Relaxed surfaces of Ni4Ge3Si (P21/m)

Miller indices refer to the conventional cell with roughly a = 5.4 Å, b = 3.4 Å, c = 11.6 Å, beta = 90.0°. A slab's termination, or an adsorbate's site, needn't be the most stable one. Unless it was free, the lattice is the bulk crystal's, which may come from another functional.

A (012) slab (18 Ge, 24 Ni and 6 Si atoms), relaxed in RPBE:
48
Lattice="5.3961 0 0 -0.0179 13.5923 0 0 0 21.9829" pbc="T T F"
Ge 1.749 7.492 6.981
Ge 1.739 0.63 7.062
Ge 0.957 10.901 7.067
Si 0.964 4.037 7.346
Ni 2.65 5.429 7.938
Ni 0.012 8.862 7.929
Ni 2.71 12.193 8.048
Ni 0.068 2.032 8.08
Ni 0.08 6.081 8.094
Ni 2.66 9.533 8.162
Ni 0.032 12.86 8.247
Ni 2.575 2.711 8.29
Ge 3.716 7.485 8.873
Si 4.393 10.85 8.9
Ge 3.7 0.693 8.966
Ge 4.348 4.096 8.952
Ge 1.625 5.934 10.015
Ge 1.045 9.304 9.991
Si 1.039 2.519 10.098
Ge 1.622 12.712 10.062
Ni 2.785 10.687 10.761
Ni 0 0.588 10.893
Ni 2.68 3.904 10.855
Ni 5.327 7.352 10.858
Ni 0.051 4.469 11.125
Ni 2.698 7.917 11.128
Ni 5.379 11.232 11.09
Ni 2.593 1.134 11.222
Si 4.339 9.302 11.885
Ge 3.738 12.701 11.921
Ge 4.333 2.517 11.992
Ge 3.753 5.886 11.968
Ge 1.031 7.724 13.031
Ge 1.679 11.127 13.017
Si 0.985 0.971 13.083
Ge 1.662 4.335 13.11
Ni 2.803 9.109 13.693
Ni 5.328 12.553 13.736
Ni 2.718 2.288 13.821
Ni 5.298 5.74 13.888
Ni 5.31 9.789 13.903
Ni 2.65 13.22 13.935
Ni 2.728 6.392 14.045
Ni 5.366 2.959 14.054
Si 4.415 7.784 14.637
Ge 4.422 0.92 14.916
Ge 3.639 11.19 14.921
Ge 3.629 4.329 15.002

A (012) slab with H added as an adsorbate (36 Ge, 1 H, 48 Ni and 12 Si atoms), relaxed in RPBE with the first 48 atoms held:
97
Lattice="10.7922 0 0 -0.0179 13.5923 0 0 0 21.9829" pbc="T T F"
Ge 1.749 7.492 5.731
Ge 7.145 7.492 5.731
Ge 1.739 0.63 5.812
Ge 7.135 0.63 5.812
Ge 0.957 10.901 5.817
Ge 6.353 10.901 5.817
Si 0.964 4.037 6.096
Si 6.36 4.037 6.096
Ni 2.65 5.429 6.688
Ni 8.047 5.429 6.688
Ni 0.012 8.862 6.679
Ni 5.408 8.862 6.679
Ni 0.068 2.032 6.83
Ni 5.464 2.032 6.83
Ni 0.08 6.081 6.844
Ni 5.476 6.081 6.844
Ni 2.71 12.193 6.798
Ni 8.106 12.193 6.798
Ni 2.66 9.533 6.912
Ni 8.056 9.533 6.912
Ni 2.575 2.711 7.04
Ni 7.971 2.711 7.04
Ni 0.032 12.86 6.997
Ni 5.428 12.86 6.997
Ge 3.716 7.485 7.623
Ge 9.112 7.485 7.623
Ge 3.7 0.693 7.716
Ge 9.096 0.693 7.716
Ge 4.348 4.096 7.702
Ge 9.744 4.096 7.702
Si 4.393 10.85 7.65
Si 9.789 10.85 7.65
Ge 1.045 9.304 8.741
Ge 6.441 9.304 8.741
Si 1.039 2.519 8.848
Si 6.435 2.519 8.848
Ge 1.625 5.934 8.765
Ge 7.021 5.934 8.765
Ge 1.622 12.712 8.812
Ge 7.019 12.712 8.812
Ni 2.785 10.687 9.511
Ni 8.181 10.687 9.511
Ni 0 0.588 9.643
Ni 5.396 0.588 9.643
Ni 2.68 3.904 9.605
Ni 8.076 3.904 9.605
Ni 5.327 7.352 9.608
Ni 10.724 7.352 9.608
Ni -0.009 11.224 9.848
Ni 5.376 11.232 9.842
Ni 0.053 4.47 9.879
Ni 5.444 4.467 9.877
Ni 2.693 7.917 9.86
Ni 8.087 7.911 9.889
Ni 2.593 1.136 9.968
Ni 7.991 1.131 9.973
Si 4.329 9.302 10.628
Si 9.732 9.294 10.634
Ge 4.33 2.516 10.749
Ge 9.73 2.515 10.743
Ge 3.745 5.889 10.707
Ge 9.145 5.885 10.71
Ge 3.737 12.704 10.677
Ge 9.143 12.698 10.675
Si 0.995 0.96 11.836
Si 6.38 0.968 11.838
Ge 1.064 7.734 11.786
Ge 6.378 7.729 11.824
Ge 1.695 11.102 11.776
Ge 7.081 11.134 11.76
Ge 1.676 4.336 11.87
Ge 7.059 4.323 11.858
Ni 8.187 9.104 12.429
Ni 2.845 9.098 12.488
Ni 5.328 12.549 12.483
Ni 10.737 12.54 12.482
Ni 2.719 2.281 12.583
Ni 8.12 2.281 12.573
Ni 5.294 5.723 12.594
Ni 10.699 5.744 12.611
Ni 5.315 9.798 12.613
Ni 10.702 9.789 12.646
Ni 2.653 13.203 12.7
Ni 8.049 13.22 12.685
Ni 5.364 2.952 12.811
Ni 10.769 2.956 12.798
Ni 2.748 6.389 12.793
Ni 8.115 6.395 12.778
Si 9.806 7.783 13.355
Si 4.422 7.763 13.557
Ge 4.423 0.913 13.675
Ge 9.828 0.911 13.665
Ge 9.032 4.335 13.738
Ge 3.651 11.165 13.672
Ge 9.034 11.186 13.667
Ge 3.645 4.352 13.755
H 4.855 7.848 15.001

A (012) slab with H added as an adsorbate (36 Ge, 1 H, 48 Ni and 12 Si atoms), relaxed in RPBE with the first 48 atoms held:
97
Lattice="10.7922 0 0 -0.0179 13.5923 0 0 0 21.9829" pbc="T T F"
Ge 1.749 7.492 5.731
Ge 7.145 7.492 5.731
Ge 1.739 0.63 5.812
Ge 7.135 0.63 5.812
Ge 0.957 10.901 5.817
Ge 6.353 10.901 5.817
Si 0.964 4.037 6.096
Si 6.36 4.037 6.096
Ni 2.65 5.429 6.688
Ni 8.047 5.429 6.688
Ni 0.012 8.862 6.679
Ni 5.408 8.862 6.679
Ni 0.068 2.032 6.83
Ni 5.464 2.032 6.83
Ni 0.08 6.081 6.844
Ni 5.476 6.081 6.844
Ni 2.71 12.193 6.798
Ni 8.106 12.193 6.798
Ni 2.66 9.533 6.912
Ni 8.056 9.533 6.912
Ni 2.575 2.711 7.04
Ni 7.971 2.711 7.04
Ni 0.032 12.86 6.997
Ni 5.428 12.86 6.997
Ge 3.716 7.485 7.623
Ge 9.112 7.485 7.623
Ge 3.7 0.693 7.716
Ge 9.096 0.693 7.716
Ge 4.348 4.096 7.702
Ge 9.744 4.096 7.702
Si 4.393 10.85 7.65
Si 9.789 10.85 7.65
Ge 1.045 9.304 8.741
Ge 6.441 9.304 8.741
Si 1.039 2.519 8.848
Si 6.435 2.519 8.848
Ge 1.625 5.934 8.765
Ge 7.021 5.934 8.765
Ge 1.622 12.712 8.812
Ge 7.019 12.712 8.812
Ni 2.785 10.687 9.511
Ni 8.181 10.687 9.511
Ni 0 0.588 9.643
Ni 5.396 0.588 9.643
Ni 2.68 3.904 9.605
Ni 8.076 3.904 9.605
Ni 5.327 7.352 9.608
Ni 10.724 7.352 9.608
Ni -0.012 11.231 9.846
Ni 5.38 11.232 9.845
Ni 0.058 4.461 9.883
Ni 5.444 4.471 9.873
Ni 2.699 7.918 9.874
Ni 8.095 7.913 9.878
Ni 2.59 1.138 9.955
Ni 7.992 1.13 9.974
Si 4.336 9.303 10.644
Si 9.735 9.301 10.638
Ge 4.326 2.524 10.723
Ge 9.728 2.512 10.749
Ge 3.751 5.891 10.723
Ge 9.156 5.883 10.721
Ge 3.727 12.698 10.656
Ge 9.138 12.699 10.673
Si 1.012 0.973 11.835
Ge 1.039 7.712 11.786
Ge 6.427 7.721 11.787
Ge 1.695 11.118 11.776
Ge 7.08 11.118 11.769
Si 6.37 0.964 11.858
Ge 1.678 4.317 11.871
Ge 7.065 4.329 11.857
Ni 8.204 9.102 12.445
Ni 2.807 9.097 12.454
Ni 5.323 12.536 12.454
Ni 10.741 12.551 12.473
Ni 2.749 2.283 12.616
Ni 8.112 2.278 12.576
Ni 5.303 5.733 12.633
Ni 10.702 5.727 12.638
Ni 5.312 9.783 12.662
Ni 10.713 9.782 12.651
Ni 2.657 13.198 12.691
Ni 8.047 13.216 12.684
Ni 10.772 2.95 12.807
Ni 5.362 2.958 12.776
Ni 2.733 6.378 12.808
Ni 8.127 6.385 12.796
Si 4.419 7.776 13.399
Si 9.816 7.776 13.388
Ge 4.408 0.879 13.685
Ge 9.825 0.91 13.663
Ge 9.029 4.317 13.749
Ge 3.654 11.197 13.691
Ge 9.051 11.193 13.669
Ge 3.639 4.315 13.758
H 4.864 0.855 15.179

A (012) slab with Cl added as an adsorbate (1 Cl, 36 Ge, 48 Ni and 12 Si atoms), relaxed in RPBE with the first 48 atoms held:
97
Lattice="10.7922 0 0 -0.0179 13.5923 0 0 0 21.9829" pbc="T T F"
Ge 1.749 7.492 5.731
Ge 7.145 7.492 5.731
Ge 1.739 0.63 5.812
Ge 7.135 0.63 5.812
Ge 0.957 10.901 5.817
Ge 6.353 10.901 5.817
Si 0.964 4.037 6.096
Si 6.36 4.037 6.096
Ni 2.65 5.429 6.688
Ni 8.047 5.429 6.688
Ni 0.012 8.862 6.679
Ni 5.408 8.862 6.679
Ni 0.068 2.032 6.83
Ni 5.464 2.032 6.83
Ni 0.08 6.081 6.844
Ni 5.476 6.081 6.844
Ni 2.71 12.193 6.798
Ni 8.106 12.193 6.798
Ni 2.66 9.533 6.912
Ni 8.056 9.533 6.912
Ni 2.575 2.711 7.04
Ni 7.971 2.711 7.04
Ni 0.032 12.86 6.997
Ni 5.428 12.86 6.997
Ge 3.716 7.485 7.623
Ge 9.112 7.485 7.623
Ge 3.7 0.693 7.716
Ge 9.096 0.693 7.716
Ge 4.348 4.096 7.702
Ge 9.744 4.096 7.702
Si 4.393 10.85 7.65
Si 9.789 10.85 7.65
Ge 1.045 9.304 8.741
Ge 6.441 9.304 8.741
Si 1.039 2.519 8.848
Si 6.435 2.519 8.848
Ge 1.625 5.934 8.765
Ge 7.021 5.934 8.765
Ge 1.622 12.712 8.812
Ge 7.019 12.712 8.812
Ni 2.785 10.687 9.511
Ni 8.181 10.687 9.511
Ni 0 0.588 9.643
Ni 5.396 0.588 9.643
Ni 2.68 3.904 9.605
Ni 8.076 3.904 9.605
Ni 5.327 7.352 9.608
Ni 10.724 7.352 9.608
Ni 5.384 11.227 9.846
Ni 10.772 11.235 9.836
Ni 0.05 4.468 9.873
Ni 5.447 4.47 9.877
Ni 2.695 7.913 9.882
Ni 8.092 7.917 9.869
Ni 2.595 1.132 9.972
Ni 7.989 1.136 9.969
Si 4.339 9.296 10.635
Si 9.73 9.304 10.628
Ge 4.333 2.516 10.742
Ge 9.728 2.516 10.746
Ge 3.75 5.886 10.712
Ge 9.145 5.885 10.708
Ge 3.744 12.698 10.676
Ge 9.133 12.703 10.674
Si 0.984 0.968 11.835
Si 6.386 0.962 11.835
Ge 0.998 7.729 11.81
Ge 6.452 7.735 11.788
Ge 1.68 11.128 11.764
Ge 7.085 11.108 11.771
Ge 1.658 4.332 11.863
Ge 7.065 4.333 11.864
Ni 2.798 9.104 12.428
Ni 8.236 9.102 12.483
Ni 5.336 12.543 12.485
Ni 10.724 12.55 12.479
Ni 2.72 2.284 12.57
Ni 8.114 2.28 12.577
Ni 5.303 5.743 12.616
Ni 10.684 5.737 12.614
Ni 5.308 9.79 12.649
Ni 10.703 9.785 12.627
Ni 2.649 13.218 12.686
Ni 8.047 13.211 12.693
Ni 5.368 2.956 12.801
Ni 10.761 2.953 12.808
Ni 2.723 6.396 12.78
Ni 8.138 6.386 12.788
Si 4.413 7.784 13.367
Si 9.803 7.764 13.541
Ge 4.425 0.914 13.663
Ge 9.818 0.914 13.672
Ge 3.633 4.336 13.74
Ge 9.028 4.338 13.746
Ge 3.635 11.184 13.667
Ge 9.036 11.182 13.663
Cl 10.278 7.871 15.596

A (012) slab with Cl added as an adsorbate (1 Cl, 36 Ge, 48 Ni and 12 Si atoms), relaxed in RPBE with the first 48 atoms held:
97
Lattice="10.7922 0 0 -0.0179 13.5923 0 0 0 21.9829" pbc="T T F"
Ge 1.749 7.492 5.731
Ge 7.145 7.492 5.731
Ge 1.739 0.63 5.812
Ge 7.135 0.63 5.812
Ge 0.957 10.901 5.817
Ge 6.353 10.901 5.817
Si 0.964 4.037 6.096
Si 6.36 4.037 6.096
Ni 2.65 5.429 6.688
Ni 8.047 5.429 6.688
Ni 0.012 8.862 6.679
Ni 5.408 8.862 6.679
Ni 0.068 2.032 6.83
Ni 5.464 2.032 6.83
Ni 0.08 6.081 6.844
Ni 5.476 6.081 6.844
Ni 2.71 12.193 6.798
Ni 8.106 12.193 6.798
Ni 2.66 9.533 6.912
Ni 8.056 9.533 6.912
Ni 2.575 2.711 7.04
Ni 7.971 2.711 7.04
Ni 0.032 12.86 6.997
Ni 5.428 12.86 6.997
Ge 3.716 7.485 7.623
Ge 9.112 7.485 7.623
Ge 3.7 0.693 7.716
Ge 9.096 0.693 7.716
Ge 4.348 4.096 7.702
Ge 9.744 4.096 7.702
Si 4.393 10.85 7.65
Si 9.789 10.85 7.65
Ge 1.045 9.304 8.741
Ge 6.441 9.304 8.741
Si 1.039 2.519 8.848
Si 6.435 2.519 8.848
Ge 1.625 5.934 8.765
Ge 7.021 5.934 8.765
Ge 1.622 12.712 8.812
Ge 7.019 12.712 8.812
Ni 2.785 10.687 9.511
Ni 8.181 10.687 9.511
Ni 0 0.588 9.643
Ni 5.396 0.588 9.643
Ni 2.68 3.904 9.605
Ni 8.076 3.904 9.605
Ni 5.327 7.352 9.608
Ni 10.724 7.352 9.608
Ni -0.016 11.232 9.842
Ni 5.381 11.232 9.843
Ni 0.055 4.465 9.879
Ni 5.445 4.472 9.869
Ni 2.698 7.917 9.875
Ni 8.096 7.914 9.877
Ni 2.591 1.137 9.969
Ni 8 1.134 9.962
Si 4.338 9.302 10.64
Si 9.735 9.302 10.638
Ge 4.331 2.525 10.724
Ge 9.732 2.516 10.747
Ge 3.752 5.889 10.721
Ge 9.154 5.885 10.721
Ge 3.731 12.694 10.659
Ge 9.138 12.7 10.675
Si 1 0.977 11.838
Si 6.395 0.97 11.835
Ge 1.034 7.719 11.786
Ge 6.428 7.725 11.782
Ge 1.685 11.118 11.768
Ge 7.076 11.128 11.773
Ge 1.667 4.331 11.864
Ge 7.061 4.331 11.86
Ni 2.807 9.1 12.447
Ni 8.2 9.108 12.443
Ni 5.321 12.553 12.474
Ni 10.737 12.553 12.479
Ni 2.737 2.298 12.6
Ni 8.12 2.285 12.572
Ni 5.303 5.738 12.631
Ni 10.696 5.737 12.642
Ni 5.312 9.788 12.657
Ni 10.707 9.786 12.654
Ni 2.645 13.196 12.683
Ni 8.052 13.22 12.688
Ni 5.357 2.954 12.788
Ni 10.769 2.957 12.809
Ni 2.732 6.39 12.802
Ni 8.123 6.389 12.796
Si 4.42 7.782 13.397
Si 9.809 7.782 13.387
Ge 4.394 0.893 13.655
Ge 9.826 0.917 13.673
Ge 3.64 11.184 13.684
Ge 9.046 11.197 13.673
Ge 3.63 4.332 13.751
Ge 9.025 4.322 13.751
Cl 4.874 0.851 15.836
